Relaxed crystal structures

BiRuO5 (P1), relaxed in r2SCAN+rVV10:
{"group": "P1", "cell": {"a": 5.641, "b": 5.732, "c": 8.095, "alpha": 111.05, "beta": 90.23, "gamma": 113.24}, "sites": [["Bi", "1a", 0, 0, 0], ["Bi", "1a", 0.4121, 0.7752, 0.6352], ["Ru", "1a", 0.4043, 0.6369, 0.0669], ["Ru", "1a", 0.7853, 0.3445, 0.5822], ["O", "1a", 0.0773, 0.342, 0.5011], ["O", "1a", 0.0501, 0.7429, 0.752], ["O", "1a", 0.2385, 0.3288, 0.8778], ["O", "1a", 0.259, 0.4749, 0.2144], ["O", "1a", 0.2784, 0.8873, 0.1281], ["O", "1a", 0.5749, 0.0012, 0.4351], ["O", "1a", 0.6256, 0.5045, 0.5045], ["O", "1a", 0.5825, 0.8175, 0.885], ["O", "1a", 0.7098, 0.2643, 0.7703], ["O", "1a", 0.7375, 0.7292, 0.1394]]}

FeIrBr6 (P-31c), relaxed in r2SCAN+rVV10:
{"group": "P-31c", "cell": {"a": 6.371, "c": 12.067}, "sites": [["Fe", "2a", 0, 0, 0.25], ["Ir", "2c", "1/3", "2/3", 0.25], ["Br", "12i", 0.0216, 0.3401, 0.1312]]}

MnGeBr4 (C2/m), relaxed in r2SCAN+rVV10:
{"group": "C2/m", "cell": {"a": 12.738, "b": 3.906, "c": 6.86, "beta": 100.42}, "sites": [["Mn", "2a", 0, 0, 0], ["Ge", "2d", 0, 0.5, 0.5], ["Br", "4i", 0.1254, 0, 0.3607], ["Br", "4i", 0.3788, 0, 0.1164]]}

MnTiSe4 (P2/m), relaxed in r2SCAN+U+rVV10:
{"group": "P2/m", "cell": {"a": 6.186, "b": 3.614, "c": 5.914, "beta": 90.68}, "sites": [["Mn", "1a", 0, 0, 0], ["Ti", "1e", 0.5, 0.5, 0], ["Se", "2m", 0.3316, 0, 0.7462], ["Se", "2n", 0.1662, 0.5, 0.2461]]}
